Relaxed structures: Ti2ZnO

Films of Ti2ZnO were cut with (001) or (110) faces. Each has the bulk's composition, and bare surfaces. Indices refer to the conventional cell of the ordered crystal (Cmcm). The in-plane lattice was held at the bulk's, and all atoms relaxed.

The (110) surface of Ti2ZnO (Cmcm), 8.7 Å film, relaxed in r2SCAN:
24
Lattice="4.0826 0 0 0 8.5225 0 0 0 21.1045" pbc="T T F"
Ti 1.021 1.667 6.754
Ti 1.021 4.547 7.088
O 3.062 4.8 7.176
Zn 1.021 7.485 7.758
Zn 3.062 0.303 7.85
Ti 3.062 2.98 8.117
O 1.021 3.002 8.37
Ti 3.062 6.076 8.695
Ti 1.021 1.245 9.449
Ti 1.021 4.411 9.946
O 3.062 4.257 9.97
Zn 1.021 7.023 10.457
Zn 3.062 8.357 10.648
O 1.021 2.601 11.134
Ti 3.062 2.447 11.158
Ti 3.062 5.613 11.656
Ti 1.021 0.782 12.41
O 3.062 3.855 12.734
Ti 1.021 3.878 12.987
Zn 1.021 6.555 13.254
Zn 3.062 7.895 13.346
O 1.021 2.058 13.928
Ti 3.062 2.311 14.017
Ti 3.062 5.19 14.35

The (110) surface of Ti2ZnO (Cmcm), 8.7 Å film, relaxed in PBEsol:
24
Lattice="4.1019 0 0 0 8.2056 0 0 0 21.1045" pbc="T T F"
Ti 1.025 1.542 6.773
Ti 1.025 4.425 7.083
O 3.076 4.675 7.117
Zn 1.025 7.185 7.762
Zn 3.076 0.295 7.864
Ti 3.076 2.943 8.157
O 1.025 2.858 8.304
Ti 3.076 5.856 8.71
Ti 1.025 1.185 9.464
Ti 1.025 4.173 9.906
O 3.076 4.129 9.966
Zn 1.025 6.75 10.458
Zn 3.076 8.058 10.646
O 1.025 2.473 11.138
Ti 3.076 2.43 11.199
Ti 3.076 5.418 11.64
Ti 1.025 0.746 12.395
O 3.076 3.744 12.8
Ti 1.025 3.66 12.948
Zn 1.025 6.307 13.24
Zn 3.076 7.623 13.342
O 1.025 1.927 13.988
Ti 3.076 2.178 14.022
Ti 3.076 5.061 14.331
